Relaxed point defects in Bi3AsS6 (P21/m)

Each is one defect in a periodic cell, named by the atoms that it adds and removes. Nearby atoms may have rearranged, and its site needn't be the most stable one. Unless it was free, the lattice is the bulk crystal's, which may come from another functional.

One interstitial S atom (As6Bi18S37, charge -1, atomic moments summing to 0.7 μB), loosely relaxed in r2SCAN+rVV10:
61
Lattice="0 11.6258 0 -3.7107 0 11.1889 11.8378 0 0.0653" pbc="T T T"
As 9.598 5.465 0.438
As 9.512 7.926 0.411
S 10.148 10.997 0.387
As 9.562 1.671 0.484
S 4.094 4.792 0.686
S 4.577 0.904 0.937
S 4.417 8.79 0.921
S 11.241 6.786 1.432
S 11.214 2.628 1.603
Bi 6.236 2.913 1.632
Bi 6.081 6.736 1.674
Bi 6.32 10.577 1.659
S -0.259 10.666 1.654
S 8.288 4.966 2.189
S 8.212 8.392 2.221
S 8.181 1.202 2.253
S 1.691 4.839 3.044
S 1.763 8.722 3.122
S 1.864 0.962 3.163
Bi -0.713 0.969 3.753
Bi -0.827 4.832 3.828
Bi -0.766 8.731 3.893
S 5.171 3.023 4.334
S 5.171 6.873 4.374
S 5.185 10.669 4.399
Bi 2.491 2.941 4.917
Bi 2.478 6.796 4.912
Bi 2.482 10.656 5.016
S 8.393 1.062 5.611
S -0.296 2.955 5.593
S 8.404 4.935 5.646
S -0.305 6.75 5.639
S 8.391 8.75 5.686
S -0.267 10.566 5.677
Bi 5.654 1.033 6.317
Bi 5.649 4.89 6.387
Bi 5.589 8.784 6.401
S 2.944 1.016 6.938
S 2.984 4.87 6.942
S 2.928 8.665 6.969
Bi 8.906 2.933 7.351
Bi 8.869 6.857 7.449
Bi 8.869 10.686 7.478
S 6.402 2.979 8.206
S 6.311 10.773 8.177
S 6.391 6.82 8.292
S -0.223 2.684 8.903
S -0.23 10.736 8.953
S -0.373 6.699 9.078
Bi 1.693 4.772 9.348
Bi 1.856 0.905 9.549
Bi 1.656 8.695 9.544
S -3.005 9.103 9.793
S -2.972 1.006 9.878
S -2.772 4.502 10.196
S 3.494 3.023 10.321
S 3.291 6.707 10.292
S 3.568 10.52 10.351
As -1.522 2.608 10.742
As -1.717 10.656 10.676
As -1.312 6.125 11.04

One interstitial S atom (As6Bi18S37, charge -3, atomic moments summing to 0.6 μB), loosely relaxed in r2SCAN+rVV10:
61
Lattice="0 11.6258 0 -3.7107 0 11.1889 11.8378 0 0.0653" pbc="T T T"
As 9.683 8.554 0.372
As 9.664 1.489 0.458
As 9.509 4.976 0.468
S 4.171 4.829 0.607
S 4.336 8.733 0.692
S 4.611 0.783 0.91
S 10.923 6.664 1.156
S 10.832 3.217 1.297
S 10.892 10.166 1.264
Bi 6.052 2.892 1.563
Bi 6.133 6.636 1.568
Bi 6.823 10.659 2.034
S 8.192 8.257 2.125
S 8.181 1.448 2.178
S 8.107 4.881 2.256
S 1.495 1.041 2.97
S 1.627 4.937 2.986
S 1.695 8.813 2.989
Bi -1.074 8.944 3.709
S 8.734 10.7 3.938
Bi -1.102 1.04 4.005
Bi -0.844 4.999 4
S 5.22 2.937 4.31
S 5.236 6.913 4.279
S 5.198 10.731 4.346
Bi 2.412 10.759 4.707
Bi 2.4 2.951 4.768
Bi 2.407 6.926 4.776
S -0.277 10.73 5.559
S -0.241 3.085 5.688
S 8.423 4.94 5.699
S -0.219 6.837 5.683
S 8.55 1.16 5.985
S 8.579 8.625 6.017
Bi 5.666 4.936 6.256
Bi 5.683 8.785 6.345
Bi 5.602 1.053 6.354
S 2.947 1.075 6.838
S 2.957 4.9 6.766
S 2.977 8.826 6.803
Bi 8.821 3.029 7.72
Bi 8.866 6.694 7.672
Bi 8.91 10.676 7.778
S 6.235 3.059 8.211
S 6.293 6.8 8.257
S 6.352 10.715 8.27
S -0.152 2.591 8.934
S -0.119 6.703 8.947
S -0.095 10.545 8.98
Bi 1.8 4.684 9.238
Bi 1.988 8.665 9.495
Bi 1.964 0.784 9.646
S -3.044 1.245 9.903
S -2.705 8.722 9.92
S 3.58 2.901 10.327
S -2.602 4.659 10.316
S 3.519 6.596 10.278
S 3.767 10.518 10.472
As -1.463 2.595 10.787
As -1.142 6.321 10.935
As -1.171 10.046 10.899

Bi in place of one As atom (As5Bi19S36, charge -2), relaxed in r2SCAN+rVV10:
60
Lattice="0 11.6258 0 -3.7107 0 11.1889 11.8378 0 0.0653" pbc="T T T"
Bi 9.607 1.064 0.101
As 9.3 5.248 0.342
As 9.482 8.82 0.486
S 4.51 0.921 0.856
S 4.461 4.787 0.858
S 4.535 8.604 0.876
S 10.766 6.88 1.132
S 10.926 10.434 1.237
S 11.179 2.759 1.311
Bi 6.269 2.84 1.738
Bi 6.173 6.7 1.825
Bi 6.262 10.654 1.785
S 8.212 0.937 2.319
S 8.278 4.817 2.298
S 8.199 8.682 2.335
S 1.839 0.916 2.972
S 1.834 4.931 2.953
S 1.705 8.721 3.021
Bi -0.706 1.06 3.522
Bi -0.696 4.865 3.564
Bi -0.822 8.793 3.79
S 5.167 10.794 4.418
S 5.262 2.975 4.458
S 5.134 6.789 4.462
Bi 2.494 2.938 4.863
Bi 2.39 6.809 4.916
Bi 2.427 10.696 4.897
S -0.333 2.95 5.348
S -0.398 6.742 5.467
S -0.335 10.689 5.527
S 8.316 8.818 5.568
S 8.311 4.918 5.72
S 8.448 1.077 5.82
Bi 5.702 1.028 6.436
Bi 5.617 8.803 6.412
Bi 5.633 4.906 6.468
S 2.899 1.027 6.855
S 2.824 4.82 6.867
S 2.897 8.745 6.942
Bi 8.972 10.664 7.342
Bi 8.876 6.831 7.381
Bi 8.938 3.032 7.758
S 6.371 6.922 8.242
S 6.46 10.677 8.272
S 6.419 2.95 8.421
S -0.101 2.76 8.918
S 0.013 6.754 8.882
S 0.061 10.437 8.979
Bi 1.88 0.916 9.589
Bi 1.74 4.718 9.583
Bi 1.982 8.646 9.608
S -2.865 5.28 9.771
S -2.628 0.464 9.935
S -2.649 8.68 9.978
S 3.7 2.829 10.439
As -1.891 2.549 10.474
S 3.721 10.614 10.466
S 3.842 6.573 10.571
As -1.45 6.74 10.658
As -1.318 10.35 10.82

Bi in place of one S atom (As6Bi19S35, charge +1), loosely relaxed in r2SCAN+rVV10:
60
Lattice="0 11.6258 0 -3.7107 0 11.1889 11.8378 0 0.0653" pbc="T T T"
As 9.165 9.214 0.291
As 9.517 5.084 0.456
As 9.427 1.169 0.563
S 4.431 4.905 0.588
S 4.235 8.685 0.78
S 4.422 0.933 0.907
S 10.621 10.85 1.131
S 10.89 6.566 1.281
S 10.81 2.774 1.406
Bi 6.348 6.738 1.7
Bi 6.199 2.885 1.754
Bi 6.046 10.631 1.919
S 8.17 4.867 2.328
S 8.158 8.754 2.298
Bi 1.618 0.387 2.376
S 8 0.988 2.409
S 1.829 4.879 2.879
S 1.518 9.41 2.868
Bi -0.704 4.996 3.611
Bi -0.96 8.966 3.846
Bi -1.026 1.127 3.871
S 5.333 6.825 4.338
S 5.299 2.867 4.481
S 5.097 10.681 4.546
Bi 2.616 6.856 4.662
Bi 2.51 2.936 4.822
Bi 2.422 10.842 5.186
S -0.202 6.958 5.353
S -0.222 3.001 5.484
S 8.425 4.888 5.65
S -0.449 10.769 5.671
S 8.448 8.765 5.771
S 8.33 0.892 5.861
Bi 5.787 4.884 6.327
S 2.813 4.989 6.499
Bi 5.715 8.708 6.535
Bi 5.672 1.001 6.574
S 2.87 1.254 6.985
S 2.968 8.538 6.953
Bi 9.005 6.756 7.415
Bi 8.903 2.858 7.542
Bi 8.954 10.633 7.645
S 6.394 3.027 8.29
S 6.555 6.761 8.314
S 6.393 10.598 8.395
S 0.036 6.654 8.84
S 0.031 2.788 8.887
S 0.013 10.462 8.943
Bi 2.04 4.775 9.454
Bi 1.98 8.582 9.467
Bi 1.824 0.954 9.614
S -2.847 1.235 9.798
S -2.594 4.712 9.997
S -2.611 8.516 10.083
S 3.836 6.674 10.425
S 3.633 2.837 10.467
S 3.74 10.527 10.604
As -1.455 2.745 10.668
As -1.13 6.396 10.772
As -1.132 10.004 10.87

Bi in place of one S atom (As6Bi19S35, charge +3), loosely relaxed in r2SCAN+rVV10:
60
Lattice="0 11.6258 0 -3.7107 0 11.1889 11.8378 0 0.0653" pbc="T T T"
As 9.323 5.535 0.224
As 9.411 8.991 0.474
As 9.45 0.903 0.589
S 4.281 8.797 0.612
S 4.535 4.971 0.809
S 4.386 1.102 1.03
S 10.78 7.093 1.052
S 10.866 10.75 1.242
S 10.73 2.636 1.483
Bi 6.186 2.997 1.819
Bi 6.291 6.855 1.837
Bi 1.319 1.799 1.867
Bi 6.168 10.75 1.85
S 8.216 5.094 2.226
S 8.091 0.952 2.438
S 8.217 8.877 2.389
S 1.608 4.25 2.866
S 1.76 8.785 2.916
Bi -0.762 8.675 3.735
Bi -0.952 4.666 3.781
Bi -0.98 0.842 3.979
S 5.308 6.766 4.359
S 5.226 10.599 4.549
S 5.099 2.762 4.556
Bi 2.566 6.719 4.616
Bi 2.492 10.603 4.883
Bi 2.437 2.784 5.216
S -0.216 6.657 5.367
S -0.445 2.832 5.592
S 8.39 4.825 5.57
S -0.264 10.502 5.614
S 8.431 8.734 5.759
S 8.334 0.834 5.861
Bi 5.724 4.764 6.394
S 2.78 8.567 6.547
Bi 5.755 8.647 6.465
Bi 5.599 0.876 6.61
S 2.868 4.867 6.753
S 2.841 0.768 7.079
Bi 8.997 6.652 7.363
Bi 8.845 2.83 7.534
Bi 8.88 10.571 7.627
S 6.336 2.937 8.314
S 6.566 6.697 8.29
S 6.398 10.507 8.422
S 0.162 3.077 8.741
S 0.061 6.766 8.846
S -0.023 10.616 8.976
Bi 1.878 8.836 9.419
Bi 2.044 4.881 9.589
Bi 1.905 1.043 9.697
S -2.607 1.38 9.822
S -2.651 4.914 9.941
S -2.571 8.537 10.101
As -1.261 3.062 10.507
S 3.974 6.883 10.487
S 3.687 2.904 10.586
S 3.618 10.69 10.551
As -1.234 6.635 10.695
As -1.14 10.116 10.933

Bi in place of one S atom (As6Bi19S35, charge +5), loosely relaxed in r2SCAN+rVV10:
60
Lattice="0 11.6258 0 -3.7107 0 11.1889 11.8378 0 0.0653" pbc="T T T"
As 9.312 5.251 0.289
As 9.26 8.527 0.317
As 9.443 1.001 0.599
S 4.286 8.705 0.646
S 4.567 4.959 0.758
S 4.407 0.973 1.013
S 10.775 6.833 1.033
Bi 1.056 0.845 1.265
S 10.865 10.866 1.337
S 10.889 2.586 1.541
Bi 6.144 2.928 1.789
Bi 6.142 10.649 1.79
Bi 6.317 6.775 1.963
S 8.187 4.938 2.299
S 8.257 8.754 2.318
S 8.052 0.932 2.404
S 1.781 4.698 2.886
S 1.769 8.943 2.918
Bi -0.728 4.825 3.681
Bi -0.73 8.81 3.746
Bi 10.394 0.98 4.256
S 5.322 6.778 4.404
S 5.225 2.887 4.585
Bi 2.501 6.767 4.575
S 5.233 10.697 4.573
Bi 2.542 2.915 4.929
Bi 2.548 10.682 4.966
S -0.217 6.792 5.382
S -0.369 2.955 5.522
S 8.339 4.837 5.647
S -0.325 10.67 5.598
S 8.408 8.809 5.717
S 8.318 0.951 5.901
Bi 5.685 4.857 6.489
Bi 5.735 8.742 6.494
S 2.761 4.834 6.632
Bi 5.509 0.982 6.666
S 2.799 8.746 6.67
S 2.846 1.006 7.039
Bi 8.999 6.774 7.35
Bi 8.851 3.044 7.527
Bi 8.893 10.581 7.607
S 6.599 6.801 8.33
S 6.393 2.986 8.383
S 6.412 10.594 8.417
S 0.115 3.039 8.832
S 0.008 6.696 8.835
S -0.001 10.5 8.955
Bi 1.899 8.737 9.372
Bi 1.973 4.815 9.522
Bi 1.936 0.958 9.705
S -2.456 1.358 9.943
S -2.657 4.853 10.011
S -2.595 8.483 10.129
S 3.624 10.587 10.524
S 3.652 2.86 10.553
S 4.107 6.838 10.562
As -1.188 3.165 10.68
As -1.24 6.611 10.72
As -1.077 9.994 10.923

Bi in place of one S atom (As6Bi19S35, charge -1), loosely relaxed in r2SCAN+rVV10:
60
Lattice="0 11.6258 0 -3.7107 0 11.1889 11.8378 0 0.0653" pbc="T T T"
As 9.283 1.587 0.241
As 9.586 5.114 0.5
As 9.834 8.72 0.518
S 4.584 8.746 0.788
S 4.422 4.819 0.882
S 10.819 3.171 0.997
S 11.078 6.779 1.322
Bi 3.999 0.838 1.362
S 11.062 10.332 1.395
Bi 6.513 10.563 1.583
Bi 6.252 6.742 1.677
Bi 6.14 2.944 1.881
S 8.297 1.084 2.214
S 8.325 4.981 2.34
S 8.347 8.602 2.26
S 1.543 1.046 3.044
S 1.729 4.79 3.014
S 1.845 8.722 3.004
Bi -0.704 8.778 3.677
Bi -0.761 4.873 3.826
Bi -0.936 1.002 3.896
S 5.203 10.767 4.313
S 5.243 6.74 4.397
S 5.126 2.975 4.468
Bi 2.49 6.784 4.83
Bi 2.508 10.695 4.87
Bi 2.404 2.92 4.98
S -0.275 6.747 5.545
S -0.327 10.681 5.538
S -0.371 2.919 5.65
S 8.405 8.833 5.569
S 8.393 1.044 5.668
S 8.372 4.789 5.717
Bi 5.683 8.775 6.283
Bi 5.596 0.976 6.426
Bi 5.581 4.893 6.484
S 2.924 8.753 6.787
S 2.855 4.876 6.926
S 2.91 0.947 6.962
Bi 8.903 10.666 7.347
Bi 8.876 6.787 7.431
Bi 8.878 2.943 7.51
S 6.369 6.915 8.2
S 6.427 10.667 8.224
S 6.385 2.913 8.321
S -0.006 6.727 8.887
S -0.004 10.609 8.882
S -0.154 2.724 9.024
Bi 1.991 8.68 9.503
Bi 1.75 4.822 9.592
Bi 1.869 0.87 9.742
S -2.905 5.2 9.693
S -2.684 8.658 9.806
S -2.724 0.64 10.152
S 3.799 10.626 10.328
S 3.625 6.677 10.368
S 3.829 2.882 10.567
As -1.562 6.714 10.608
As -1.324 10.439 10.709
As -1.403 2.387 10.878

Bi in place of one S atom (As6Bi19S35, charge -3), loosely relaxed in r2SCAN+rVV10:
60
Lattice="0 11.6258 0 -3.7107 0 11.1889 11.8378 0 0.0653" pbc="T T T"
As 9.415 5.111 0.428
As 9.606 8.764 0.59
S 4.525 1.102 0.701
As 9.768 1.5 0.82
S 4.153 5.106 0.783
S 4.403 9.013 0.844
S 10.815 6.809 1.123
S 10.817 3.445 1.288
S 11.186 10.035 1.584
Bi 6.26 10.839 1.648
Bi 6.154 3.076 1.663
Bi 6.138 6.994 1.744
S 8.1 5.093 2.299
Bi 1.884 0.808 2.379
S 8.074 1.418 2.366
S 8.163 8.822 2.372
S 1.633 4.822 3.06
S 1.817 8.364 3.128
Bi -0.989 0.563 3.347
Bi -0.878 4.741 3.93
Bi -0.715 8.462 3.893
S 5.13 2.856 4.363
S 5.188 6.71 4.422
S 5.254 10.553 4.411
Bi 2.357 2.714 4.706
Bi 2.458 10.512 4.744
Bi 2.466 6.579 5.039
S -0.471 2.614 5.313
S -0.258 10.386 5.52
S 8.307 0.933 5.642
S 8.436 4.837 5.718
S -0.218 6.501 5.84
S 8.483 8.575 5.758
Bi 5.609 0.882 6.338
Bi 5.643 8.614 6.445
Bi 5.664 4.738 6.457
S 2.842 0.804 6.764
S 3.011 8.561 6.997
S 3.036 4.599 7.056
Bi 8.925 2.756 7.374
Bi 8.916 10.561 7.444
Bi 8.974 6.681 7.544
S 6.399 10.621 8.221
S 6.442 2.856 8.266
S 6.442 6.695 8.326
S -0.003 2.973 8.787
S -0.035 10.838 8.799
S -0.114 6.91 9.049
Bi 2.012 1.094 9.407
Bi 1.963 4.971 9.453
Bi 1.918 8.86 9.537
S -2.773 9.107 9.796
S -2.75 1.16 9.92
S -2.604 4.756 10.071
S 3.645 3.102 10.431
S 3.705 10.775 10.416
S 3.595 6.962 10.471
As -1.317 2.816 10.633
As -1.377 10.625 10.594
As -1.192 6.408 10.961

Bi in place of one S atom (As6Bi19S35, charge +2, atomic moments summing to 0.7 μB), loosely relaxed in r2SCAN+rVV10:
60
Lattice="0 11.6258 0 -3.7107 0 11.1889 11.8378 0 0.0653" pbc="T T T"
As 9.389 5.327 0.28
As 9.175 8.974 0.334
As 9.619 0.977 0.612
S 4.562 4.776 0.701
S 4.271 8.653 0.751
S 4.423 0.882 0.954
S 10.787 10.661 1.127
S 10.783 6.805 1.153
S 11.081 2.463 1.584
Bi 6.27 2.819 1.762
Bi 6.289 6.663 1.793
Bi 6.13 10.614 1.911
Bi 1.317 0.48 2.124
S 8.2 4.861 2.25
S 8.182 8.686 2.331
S 8.158 0.858 2.415
S 1.822 4.9 2.828
S 1.62 9.401 2.914
Bi -0.724 4.978 3.516
Bi -0.879 8.987 3.78
Bi -1.05 1.097 4.077
S 5.302 6.872 4.322
S 5.278 2.938 4.502
Bi 2.551 6.874 4.599
S 5.086 10.773 4.56
Bi 2.504 2.996 4.787
Bi 2.371 10.852 5.218
S -0.249 6.91 5.281
S -0.244 3.13 5.479
S 8.394 4.95 5.61
S 8.403 8.868 5.714
S -0.406 10.659 5.781
S 8.312 0.962 5.886
Bi 5.752 4.944 6.349
S 2.779 5.028 6.487
Bi 5.705 8.811 6.477
Bi 5.581 1.087 6.585
S 2.842 8.742 6.829
S 2.824 1.301 7.022
Bi 8.991 6.832 7.332
Bi 8.863 2.965 7.57
Bi 8.888 10.709 7.624
S 6.363 3.101 8.306
S 6.574 6.853 8.287
S 6.357 10.647 8.377
S 0.063 2.801 8.918
S 0.041 6.573 8.851
S 0.004 10.359 8.976
Bi 1.931 8.592 9.44
Bi 2.03 4.686 9.519
Bi 1.862 0.905 9.663
S -2.813 1.285 9.755
S -2.666 4.742 10.021
S -2.564 8.348 10.196
S 3.678 2.727 10.488
S 3.96 6.66 10.473
S 3.714 10.446 10.614
As -1.451 2.804 10.674
As -1.218 6.444 10.735
As -1.101 9.923 10.944

Bi in place of one S atom (As6Bi19S35, charge +4, atomic moments summing to 0.6 μB), loosely relaxed in r2SCAN+rVV10:
60
Lattice="0 11.6258 0 -3.7107 0 11.1889 11.8378 0 0.0653" pbc="T T T"
As 9.316 5.564 0.239
As 9.416 9.025 0.47
As 9.43 0.922 0.573
S 4.285 8.823 0.595
S 4.55 5.044 0.774
S 4.393 1.152 1.022
S 10.785 7.133 1.028
S 10.851 10.794 1.266
S 10.681 2.657 1.504
Bi 1.248 1.796 1.672
Bi 6.177 3.066 1.81
Bi 6.147 10.767 1.825
Bi 6.325 6.908 1.867
S 8.227 5.137 2.257
S 8.054 0.998 2.414
S 8.223 8.929 2.394
S 1.62 4.248 2.832
S 1.776 8.748 2.896
Bi -0.744 8.625 3.718
Bi -0.89 4.621 3.78
Bi -1.302 0.771 4.104
S 5.33 6.702 4.399
S 5.22 10.548 4.54
S 5.161 2.743 4.559
Bi 2.562 6.661 4.582
Bi 2.518 10.537 4.851
Bi 2.513 2.723 5.129
S -0.2 6.626 5.37
S -0.414 2.754 5.57
S 8.398 4.716 5.649
S -0.303 10.476 5.595
S 8.416 8.681 5.762
S 8.357 0.803 5.86
Bi 5.715 4.716 6.43
S 2.749 8.535 6.529
Bi 5.743 8.601 6.477
Bi 5.563 0.832 6.628
S 2.829 4.775 6.695
S 2.873 0.749 7.067
Bi 8.989 6.619 7.395
Bi 8.862 2.817 7.558
Bi 8.898 10.476 7.635
S 6.372 2.862 8.342
S 6.559 6.665 8.314
S 6.417 10.492 8.419
S 0.162 3.139 8.728
S 0.053 6.813 8.837
S -0.028 10.67 8.968
Bi 1.868 8.877 9.398
Bi 2.062 4.938 9.574
Bi 1.909 1.084 9.691
S -2.516 1.412 10.009
S -2.638 4.941 9.961
S -2.578 8.59 10.085
As -1.175 3.179 10.538
S 3.968 6.931 10.514
S 3.612 10.733 10.544
S 3.676 2.954 10.581
As -1.223 6.695 10.696
As -1.132 10.166 10.927

As in place of one Bi atom (As7Bi17S36, charge -2), relaxed in r2SCAN+rVV10:
60
Lattice="0 11.6258 0 -3.7107 0 11.1889 11.8378 0 0.0653" pbc="T T T"
As 9.449 1.205 0.529
As 9.617 4.843 0.568
S 4.201 1.09 0.742
S 4.274 5.032 0.687
S 4.477 8.766 0.795
As 9.892 9.176 0.754
S 10.831 2.923 1.181
S 10.745 11.131 1.441
S 11.042 6.256 1.577
Bi 6.26 6.866 1.628
Bi 6.18 2.993 1.68
Bi 6.217 10.696 1.663
S 8.057 1.183 2.345
S 8.144 4.836 2.334
S 8.142 8.927 2.3
S 1.702 8.672 2.851
S 1.791 4.634 3.047
S 1.537 0.949 3.071
Bi -0.834 8.66 3.44
Bi -0.75 4.674 3.767
As -0.536 0.979 4.067
S 5.255 2.897 4.36
S 5.258 6.769 4.378
S 5.213 10.629 4.378
Bi 2.431 6.725 4.766
Bi 2.45 10.539 4.835
Bi 2.529 2.825 4.935
S -0.286 6.659 5.405
S -0.335 10.73 5.38
S 8.432 0.992 5.728
S -0.171 2.562 5.702
S 8.4 8.714 5.747
S 8.519 4.799 5.822
Bi 5.726 0.933 6.396
Bi 5.705 4.831 6.361
Bi 5.654 8.68 6.353
S 2.953 4.838 6.81
S 2.836 8.628 6.776
S 2.963 0.78 6.897
Bi 8.858 10.586 7.513
Bi 8.898 2.831 7.559
Bi 8.889 6.738 7.629
S 6.385 2.896 8.294
S 6.354 6.763 8.269
S 6.352 10.672 8.256
S -0.097 6.834 8.887
S -0.091 10.615 8.851
S -0.108 2.884 8.974
Bi 1.912 0.95 9.432
Bi 1.9 4.878 9.473
Bi 1.911 8.742 9.516
S -2.749 5.028 9.886
S -2.9 8.97 9.925
S -2.649 0.881 10.118
S 3.582 2.975 10.389
S 3.658 6.793 10.383
S 3.637 10.733 10.418
As -1.448 10.492 10.684
As -1.282 6.445 10.77
As -1.161 2.474 10.917

As in place of one S atom (As7Bi18S35, charge +1), loosely relaxed in r2SCAN+rVV10:
60
Lattice="0 11.6258 0 -3.7107 0 11.1889 11.8378 0 0.0653" pbc="T T T"
As 9.358 5.434 0.306
As 9.218 9.103 0.396
As 9.543 1.1 0.546
S 4.528 4.89 0.66
S 4.412 1.031 0.872
S 4.176 8.766 0.853
S 10.704 10.736 1.082
S 10.732 6.951 1.164
S 10.985 2.556 1.494
Bi 6.266 2.93 1.709
Bi 6.253 6.767 1.801
Bi 6.081 10.726 1.876
S 8.173 4.985 2.274
S 8.097 0.976 2.366
S 8.111 8.826 2.36
As 1.666 0.14 2.726
S 1.85 4.931 2.813
S 1.452 9.47 2.867
Bi -0.682 4.894 3.489
Bi -0.866 0.95 3.728
Bi -1.03 8.878 3.911
S 5.297 6.791 4.362
S 5.35 2.873 4.457
S 5.074 10.651 4.574
Bi 2.584 2.907 4.703
Bi 2.566 6.827 4.685
S -0.208 2.961 5.304
S -0.247 6.81 5.328
Bi 2.407 10.774 5.261
S 8.395 4.89 5.619
S 8.377 0.88 5.815
S 8.401 8.742 5.757
S -0.445 10.611 5.767
Bi 5.781 4.843 6.351
S 2.759 4.873 6.424
Bi 5.67 0.977 6.525
Bi 5.671 8.704 6.581
S 2.864 1.28 6.913
S 2.973 8.392 7.068
Bi 8.992 6.718 7.4
Bi 8.919 2.845 7.524
Bi 8.968 10.631 7.564
S 6.427 2.994 8.285
S 6.561 6.742 8.329
S 6.39 10.608 8.366
S 0.039 2.903 8.888
S 0.006 6.693 8.861
S 0 10.468 9.017
Bi 1.998 4.8 9.495
Bi 1.922 8.666 9.521
Bi 1.863 0.99 9.637
S -2.762 1.271 9.757
S -2.691 4.804 9.977
S -2.595 8.449 10.156
S 3.679 2.856 10.426
S 3.915 6.722 10.497
S 3.674 10.579 10.599
As -1.457 2.839 10.66
As -1.268 6.515 10.73
As -1.159 10.039 10.969

As in place of one S atom (As7Bi18S35, charge +3), relaxed in r2SCAN+rVV10:
60
Lattice="0 11.6258 0 -3.7107 0 11.1889 11.8378 0 0.0653" pbc="T T T"
As 9.221 0.484 0.338
As 9.252 5.264 0.31
As 9.376 8.709 0.492
S 4.181 1.038 0.791
S 4.427 4.722 0.809
S 4.501 8.625 0.754
S 10.735 10.473 1.129
S 10.674 6.904 1.222
S 10.855 2.872 1.592
Bi 6.209 2.847 1.73
Bi 6.146 6.666 1.826
Bi 6.236 10.551 1.872
As 1.131 2.449 2.034
S 8.184 0.806 2.337
S 8.17 4.798 2.286
S 8.065 8.687 2.408
S 1.617 4.545 2.87
S 1.726 8.833 2.912
Bi -0.912 1.156 3.812
Bi -0.957 4.901 3.784
Bi -0.788 8.831 3.817
S 5.294 6.847 4.45
S 5.273 10.691 4.414
S 5.163 2.959 4.464
Bi 2.527 6.88 4.734
Bi 2.516 10.682 4.772
Bi 2.52 2.947 5.138
S -0.207 6.845 5.461
S -0.214 10.71 5.543
S -0.383 3.032 5.566
S 8.481 1.05 5.726
S 8.433 8.802 5.686
S 8.448 4.85 5.759
Bi 5.708 4.881 6.432
Bi 5.791 8.784 6.424
Bi 5.782 1.014 6.496
S 2.813 8.794 6.558
S 2.875 4.926 6.793
S 3.004 0.919 6.953
Bi 9.013 10.671 7.421
Bi 8.958 2.963 7.532
Bi 8.918 6.785 7.583
S 6.452 2.952 8.318
S 6.408 6.857 8.287
S 6.538 10.7 8.314
S 0.144 2.69 8.79
S -0.006 6.72 8.909
S 0.017 10.48 8.899
Bi 2.033 0.911 9.488
Bi 1.751 8.595 9.524
Bi 1.892 4.654 9.589
S -2.776 5.153 9.833
S -2.717 8.694 9.993
S -2.517 0.69 10.118
S 3.697 2.805 10.468
S 3.864 6.589 10.559
S 3.921 10.667 10.571
As -1.468 6.708 10.711
As -1.315 10.376 10.768
As -1.044 2.354 10.85

As in place of one S atom (As7Bi18S35, charge -1), loosely relaxed in r2SCAN+rVV10:
60
Lattice="0 11.6258 0 -3.7107 0 11.1889 11.8378 0 0.0653" pbc="T T T"
As 9.236 1.525 0.272
As 9.451 5.06 0.513
As 9.659 8.724 0.552
S 4.523 8.712 0.772
As 4.213 0.879 0.909
S 4.382 4.784 0.864
S 10.758 3.128 1.013
S 10.879 6.775 1.327
S 10.949 10.312 1.394
Bi 6.37 10.55 1.623
Bi 6.199 6.703 1.707
Bi 6.058 2.872 1.806
S 8.228 1.043 2.229
S 8.188 8.639 2.324
S 8.198 4.897 2.364
S 1.673 1.048 2.931
S 1.678 4.853 2.971
S 1.788 8.695 2.958
Bi -0.738 8.788 3.687
Bi -0.807 1.03 3.76
Bi -0.79 4.904 3.829
S 5.262 10.738 4.325
S 5.177 2.995 4.431
S 5.219 6.779 4.421
Bi 2.439 6.808 4.842
Bi 2.533 10.707 4.774
Bi 2.436 2.935 4.877
S -0.29 10.723 5.468
S -0.333 2.914 5.575
S -0.294 6.77 5.561
S 8.42 8.824 5.649
S 8.429 1.051 5.683
S 8.396 4.837 5.758
Bi 5.682 8.784 6.332
Bi 5.631 0.998 6.394
Bi 5.589 4.914 6.484
S 2.918 0.96 6.805
S 2.908 8.794 6.778
S 2.858 4.864 6.906
Bi 8.907 10.691 7.387
Bi 8.869 2.955 7.522
Bi 8.867 6.789 7.512
S 6.338 6.898 8.247
S 6.379 2.911 8.319
S 6.436 10.709 8.251
S -0.012 6.697 8.9
S -0.002 10.561 8.878
S -0.169 2.733 9.015
Bi 1.994 8.659 9.509
Bi 1.881 0.869 9.593
Bi 1.743 4.795 9.588
S -2.89 5.18 9.754
S -2.651 8.658 9.888
S -2.648 0.642 10.249
S 3.614 6.648 10.417
S 3.736 10.616 10.361
S 3.812 2.83 10.541
As -1.535 6.691 10.657
As -1.252 10.412 10.764
As -1.227 2.312 10.985

As in place of one S atom (As7Bi18S35, charge -3), loosely relaxed in r2SCAN+rVV10:
60
Lattice="0 11.6258 0 -3.7107 0 11.1889 11.8378 0 0.0653" pbc="T T T"
As 9.506 5.04 0.489
As 9.62 8.696 0.599
S 4.522 1.015 0.773
As 9.867 1.425 0.764
S 4.168 5.001 0.758
S 4.415 8.91 0.845
S 10.855 6.762 1.181
S 10.858 3.361 1.368
Bi 6.22 2.964 1.634
S 11.053 10.095 1.561
Bi 6.27 10.756 1.639
Bi 6.154 6.891 1.716
S 8.155 1.294 2.304
S 8.136 5.008 2.31
S 8.147 8.694 2.362
As 1.836 0.879 2.645
S 1.642 4.898 3.052
S 1.789 8.498 3.088
Bi -0.799 0.812 3.443
Bi -0.743 8.592 3.844
Bi -0.865 4.85 3.972
S 5.17 2.914 4.32
S 5.179 6.8 4.397
S 5.21 10.646 4.381
Bi 2.405 2.773 4.628
Bi 2.438 10.654 4.715
Bi 2.464 6.705 5.006
S -0.373 2.778 5.433
S -0.313 10.538 5.471
S 8.344 0.992 5.669
S 8.458 4.888 5.754
S -0.225 6.644 5.82
S 8.47 8.67 5.781
Bi 5.604 0.966 6.345
Bi 5.667 4.82 6.437
Bi 5.621 8.708 6.428
S 2.852 0.915 6.78
S 3.022 4.685 6.975
S 2.985 8.679 6.961
Bi 8.909 2.823 7.427
Bi 8.879 10.648 7.492
Bi 8.957 6.78 7.557
S 6.345 10.698 8.229
S 6.402 2.931 8.256
S 6.399 6.762 8.302
S -0.068 2.859 8.852
S -0.1 10.719 8.85
S -0.151 6.828 9.059
Bi 1.921 4.871 9.41
Bi 1.959 0.994 9.455
Bi 1.9 8.772 9.538
S -2.856 9.076 9.8
S -2.817 1.138 9.955
S -2.631 4.696 10.098
S 3.628 3.005 10.356
S 3.574 6.84 10.426
S 3.691 10.675 10.394
As -1.434 10.539 10.646
As -1.39 2.761 10.701
As -1.181 6.33 11
